Relaxed surfaces of Bi3ZrRhIr3O14 (C2/m)

Miller indices refer to the conventional cell with roughly a = 12.5 Å, b = 7.2 Å, c = 7.2 Å, beta = 125.0°. A slab's termination, or an adsorbate's site, needn't be the most stable one. Unless it was free, the lattice is the bulk crystal's, which may come from another functional.

A (110) slab (6 Bi, 6 Ir, 28 O, 2 Rh and 2 Zr atoms, net moment 1.9 μB), relaxed in r2SCAN with the first 19 atoms held:
44
Lattice="7.2223 0 0 -3.5817 6.2736 0 0 0 25.4308" pbc="T T F"
O 3.329 6.087 10.786
O 1.829 3.499 10.921
O 0.309 6.102 10.918
Bi 1.804 1.051 11.415
Rh 5.415 1.051 11.415
Ir 0.013 4.188 11.415
Ir 3.624 4.188 11.415
O -0.284 2.273 11.912
O -1.803 4.876 11.91
O 3.918 2.288 12.044
O 5.296 0.751 13.431
O 3.313 4.241 13.412
O 0.323 4.373 13.386
O 1.949 1.118 13.685
Bi 0.006 2.094 14.358
Zr 3.618 2.094 14.358
Bi -1.784 5.231 14.358
Ir 1.827 5.231 14.358
O 5.286 3.07 15.031
O -0.368 2.38 7.447
O 3.926 2.279 7.493
O -2.046 4.941 7.582
O 2.076 5.489 7.721
Bi 3.828 0.254 8.348
Bi 1.603 3.182 8.332
Ir -1.789 3.154 8.415
Zr 3.783 5.952 8.62
O 1.585 1.102 9.132
O 5.411 1.429 9.434
O -0.266 3.997 9.448
O 3.923 4.018 9.467
O 1.93 3.42 15.239
O 0.307 6.23 15.236
O 3.354 6.109 15.254
O 3.384 1.905 16.602
O 0.22 1.908 16.735
O -1.781 5.474 16.711
Rh 1.807 3.159 17.17
Ir 0.085 6.181 17.162
Ir 3.561 6.192 17.171
Bi 5.366 3.084 17.378
O 5.401 0.587 17.714
O 0.33 4.349 17.71
O 3.298 4.34 17.684

A (20-1) slab (6 Bi, 6 Ir, 28 O, 2 Rh and 2 Zr atoms), relaxed in r2SCAN with the first 19 atoms held:
44
Lattice="7.2223 0 0 3.6279 6.245 0 0 0 25.4725" pbc="T T F"
O 5.273 3.035 10.378
Zr 3.605 2.075 11.073
Bi 7.216 2.075 11.073
Bi 5.419 5.197 11.073
Rh 9.03 5.197 11.073
O 1.936 1.115 11.768
O 5.283 0.752 12.029
O 3.304 4.191 12.029
O 7.506 4.32 12.059
O 3.909 2.25 13.413
O 6.899 2.23 13.546
O 5.393 4.846 13.546
Bi 1.784 1.027 14.03
Ir 5.396 1.027 14.03
Ir 3.598 4.15 14.03
Ir 7.21 4.15 14.03
O 9.026 3.454 14.514
O 7.52 6.07 14.514
O 10.51 6.049 14.647
O 5.399 0.638 7.695
O 3.263 4.348 7.695
O 7.572 4.358 7.668
Bi 5.34 3.074 8.056
Ir 9.012 3.188 8.247
Ir 7.283 6.191 8.247
Ir 10.776 6.202 8.242
O 7.45 1.947 8.703
O 5.426 5.464 8.703
O 3.36 1.934 8.806
O 9.137 3.365 10.176
O 10.578 6.088 10.157
O 7.499 6.21 10.176
O 6.874 3.956 15.948
O 5.447 1.359 15.961
O 3.911 4.027 15.961
O 1.794 1.033 16.166
Rh 5.371 3.091 16.907
Zr 0.059 0.034 17.042
Bi 3.632 0.027 17.111
Bi 1.848 3.127 17.111
O 9.27 5.336 17.729
O 7.075 1.931 17.807
O 5.223 5.148 17.807
O 3.798 2.186 17.861

A (010) slab (9 Bi, 9 Ir, 42 O, 3 Rh and 3 Zr atoms, net moment 2 μB), relaxed in r2SCAN with the first 22 atoms held:
66
Lattice="7.2535 0 0 0.0035 10.2061 0 0 0 24.2991" pbc="T T F"
O 3.945 3.823 11.103
O 3.312 6.383 11.103
O 6.936 3.901 11.212
O 0.321 6.305 11.212
Bi 1.814 2.552 11.395
Ir 5.441 2.552 11.395
Ir 1.816 7.655 11.395
Bi 5.443 7.655 11.395
O 3.946 1.202 11.578
O 3.311 9.004 11.578
O 6.937 1.28 11.687
O 0.32 8.926 11.687
Ir 0 0 13.196
Rh 3.627 0 13.196
O 1.805 0.862 13.196
O 5.551 3.462 13.196
O 1.683 3.936 13.196
Zr 0.002 5.103 13.196
Bi 3.628 5.103 13.196
O 5.574 6.27 13.196
O 1.706 6.744 13.196
O 5.452 9.344 13.196
O 4.08 1.21 7.585
O 3.177 8.996 7.585
O 7.027 1.408 7.651
Bi 1.582 2.798 7.725
Bi 5.675 7.409 7.725
O 0.23 8.798 7.651
Ir 5.435 2.57 7.988
Ir 1.822 7.637 7.988
O 4.053 3.851 8.118
O 6.906 3.862 8.122
O 0.351 6.344 8.122
O 3.204 6.355 8.118
Zr 3.627 0 9.105
O 1.952 1.34 9.323
O 5.305 8.866 9.323
Bi 0 0 9.352
O 1.816 4.201 9.541
O 5.441 6.005 9.541
O 5.346 1.592 9.638
Rh 0.002 5.103 9.63
Ir 3.628 5.103 9.571
O 1.911 8.615 9.638
O 3.916 1.234 14.751
O 6.923 1.215 14.798
O 0.334 8.991 14.798
O 3.341 8.972 14.751
Ir 5.427 2.516 15.069
Ir 1.83 7.69 15.069
Bi 1.785 2.542 15.193
O 6.911 3.863 15.19
O 0.346 6.344 15.19
Bi 5.472 7.665 15.193
O 3.898 3.766 15.275
O 3.359 6.44 15.275
Zr 3.627 0 16.454
Rh 0.002 5.103 16.664
Ir 3.628 5.103 16.651
Bi 0 0 16.831
O 5.256 1.474 16.809
O 1.827 4.323 16.77
O 5.43 5.883 16.77
O 2.001 8.732 16.809
O 2.013 1.221 16.899
O 5.244 8.985 16.899

A (31-1) slab (9 Bi, 9 Ir, 42 O, 3 Rh and 3 Zr atoms, net moment 1.2 μB), relaxed in r2SCAN with the first 34 atoms held:
66
Lattice="7.2223 0 0 0.0462 10.224 0 0 0 26.434" pbc="T T F"
O 0.323 1.322 11.112
O 6.985 8.98 11.116
O 3.313 1.228 11.209
O 3.965 9.068 11.215
Ir 1.827 2.582 11.413
Bi 5.438 2.582 11.413
Bi 1.85 7.694 11.413
Rh 5.461 7.694 11.413
O 0.34 3.936 11.617
O 6.957 6.32 11.611
O 3.33 3.843 11.714
O 3.937 6.409 11.71
Bi 0.006 0.018 13.219
Zr 3.618 0.018 13.219
O 5.286 1.203 13.207
O 1.939 1.65 13.204
O 5.457 4.282 13.211
Ir 0.029 5.13 13.219
Ir 3.641 5.13 13.219
O 1.825 5.977 13.227
O 5.342 8.609 13.234
O 1.995 9.056 13.231
O 3.344 3.85 14.728
O 3.951 6.416 14.724
O 0.324 3.939 14.827
O 6.941 6.323 14.821
Rh 1.82 2.565 15.025
Bi 5.431 2.565 15.025
Bi 1.843 7.677 15.025
Ir 5.455 7.677 15.025
O 3.317 1.191 15.223
O 3.968 9.031 15.229
O 0.297 1.279 15.322
O 6.958 8.937 15.326
O 3.972 6.364 7.655
Bi 1.557 7.695 7.777
O 7.069 6.29 7.851
Ir 5.419 7.608 8
O 4.172 9.036 8.133
O 6.934 8.915 8.168
Bi 3.739 5.106 9.491
O 1.807 6.482 9.527
O 1.876 9.323 9.526
O 5.434 0.807 9.636
O 1.609 3.653 9.592
O 5.688 3.957 9.562
Ir 3.756 10.171 9.643
Zr 0.121 5.063 9.716
O 5.488 6.719 9.696
Ir 7.233 10.194 9.652
O 5.49 6.718 16.73
O 5.42 0.735 16.84
Zr 0.113 5.008 16.805
O 1.805 6.453 16.846
Ir 3.744 10.13 16.796
Ir 7.216 10.143 16.789
O 1.626 3.653 16.906
O 5.671 3.898 16.886
O 1.866 9.3 16.866
Bi 3.695 5.057 16.999
O 6.923 8.847 18.213
O 4.083 8.975 18.268
Rh 5.415 7.577 18.432
O 7.137 6.173 18.591
Bi 1.645 7.587 18.673
O 3.813 6.368 18.767
